Relaxed structures from a DFT study of these cases:
- bis(acetylacetonato)dioxomolybdenum adsorbed on amorphous TiO2 with 4.1 OH per nm²
- the reaction MoO2(acac)2 → MoO2(acac)* + acac* (MoO2(acac)2 = bis(acetylacetonato)dioxomolybdenum) on amorphous TiO2 with 4.1 OH per nm²
- the reaction O-H* + MoO2(acac)2 → O-MoO2(acac)* + Hacac (MoO2(acac)2 = bis(acetylacetonato)dioxomolybdenum) on amorphous TiO2 with 4.1 OH per nm²
- the reaction O-H* + MoO2(acac)2 → O-MoO(OH)(acac)2* (MoO2(acac)2 = bis(acetylacetonato)dioxomolybdenum) on amorphous TiO2 with 4.1 OH per nm²

They can include metastable forms and reference structures, such as a clean host or a free molecule. Learned potentials proposed many of the starting structures, and made any amorphous part.

A slab (C10H20MoO81Ti36), relaxed in r2SCAN+rVV10 with the first 47 atoms held:
148
Lattice="13 0 0 -6.5 11.2583 0 0 0 35" pbc="T T F"
O 7.145 3.862 6
O -3.152 5.491 6.403
O 4.19 3.112 6.476
O 3.922 0.177 6.751
Ti 8.773 4.061 6.781
O -2.293 8.465 6.923
O 9.6 2.466 7.042
Ti 5.65 3.967 7.069
Ti -2.344 6.75 7.475
Ti 3.905 1.723 7.724
O 5.365 5.664 7.66
Ti -2.189 10.043 7.885
O -0.652 6.258 7.987
Ti 9.406 1.253 8.396
O 8.118 4.448 8.43
O 4.618 8.38 8.356
O 4.009 11.092 8.418
O 5.609 2.754 8.466
O 7.615 0.843 8.588
O 2.293 1.978 8.579
O -0.467 9.516 8.633
O -3.709 9.711 8.83
Ti 5.281 6.845 9.042
O 4.681 0.531 9.054
O -3.212 6.684 9.059
O 7.301 7.459 9.077
O 1.489 4.777 9.332
O 6.505 10.214 9.357
Ti 4.756 9.804 9.48
Ti 6.247 1.338 9.596
Ti 8.244 5.801 9.605
Ti 0.101 5.889 9.558
Ti -5.105 9.102 9.731
O 9.809 2.031 9.945
O 3.756 6.204 9.909
Ti 1.299 1.832 10.098
Ti 0.307 9.35 10.187
O 2.165 9.78 10.227
O -0.526 1.768 10.281
O 6.402 5.481 10.282
O 0.693 7.411 10.531
Ti 2.87 4.807 10.566
O -1.097 5.112 10.661
O 4.293 3.589 10.766
O 5.373 8.192 10.752
O -0.17 11.157 10.923
O 1.778 0.325 10.963
O 6.783 2.571 11.079
O 8.883 5.019 11.149
Ti 10.99 1.423 11.201
O 1.807 3.081 11.345
O -1.406 9.001 11.254
O 4.377 10.72 11.28
Ti 5.807 4.26 11.439
O -4.403 8.792 11.438
Ti -2.466 4.951 11.821
Ti 2.662 10.119 11.954
O 10.706 3.06 12.13
O 1.978 5.526 12.094
O 8.775 0.708 12.166
Ti 1.509 7.299 12.286
Ti -2.84 8.586 12.331
O 4.701 5.621 12.354
Ti 5.073 7.539 12.374
O 3.123 8.149 12.369
O 0.924 9.331 12.394
O -2.501 6.771 12.489
Ti -0.748 10.372 12.647
Ti 2.139 0.073 12.738
Ti 7.458 1.823 12.674
O -2.699 10.608 12.782
O 6.784 7.037 13.023
O 11.904 1.195 13.099
Ti 1.883 3.374 13.203
O 6.311 3.909 13.319
O 6.253 0.721 13.471
O 5.429 9.033 13.475
O 2.154 1.638 13.616
O -5.576 10.359 13.656
O -2.223 4.764 13.763
O 0.45 6.821 13.798
Ti -1.438 3.018 13.856
O 0.283 3.712 13.949
H 0.256 5.874 13.913
O -1.151 9.03 13.909
Ti 7.305 8.422 14.037
Ti 5.3 10.832 13.994
O 8.381 2.634 14.09
O -3.809 8.206 14.063
O 3.287 4.016 14.18
Ti 4.79 4.983 14.168
O 3.467 10.574 14.167
Ti -2.987 6.438 14.389
O 4.355 6.713 14.666
H 7.093 0.432 14.935
Ti 7.476 4.162 15.039
O 8.471 5.634 14.994
O 1.361 8.952 15.134
Ti -0.31 8.121 15.296
H 4.873 1.646 15.388
O 10.807 2.468 15.358
O -1.763 6.879 15.538
O 7.836 0.435 15.569
O 5.859 4.685 15.68
O 6.692 8.214 15.74
O 5.8 11.133 15.733
Ti 9.079 1.9 15.78
H 2.27 5.405 15.79
Ti 2.55 10.066 15.828
H 3.346 2.183 16.091
Ti 4.981 7.606 16.14
H 6.254 10.381 16.144
C 4.368 1.901 16.328
H -1.881 9.624 16.417
O 8.167 3.23 16.515
O 3.885 8.968 16.49
O -0.983 9.333 16.625
H 10.846 0.422 16.749
H 1.179 4.349 16.667
O 9.875 0.475 16.832
H 4.913 2.74 16.761
C 1.944 5.124 16.789
O 0.564 7.024 16.751
H 2.372 0.251 17.042
C 4.433 0.728 17.233
H 2.778 4.721 17.359
H 5.425 5.685 17.404
C 1.313 6.304 17.447
C -3.192 11.215 17.497
O 4.985 6.529 17.597
O 1.409 10.032 17.638
O 5.594 0.49 17.743
H -4.673 8.726 18.074
Mo -0.089 10.085 18.527
C -3.197 10.185 18.458
C 1.567 6.551 18.824
C -4.48 9.51 18.816
H -5.322 10.201 18.788
O -2.146 9.774 19.036
O -0.053 8.223 19.091
H 2.321 5.945 19.305
C 0.929 7.501 19.578
H -4.401 9.039 19.793
O 0.341 10.828 19.976
C 1.26 7.742 21.01
H 1.56 8.785 21.141
H 2.056 7.088 21.356
H 0.365 7.594 21.618
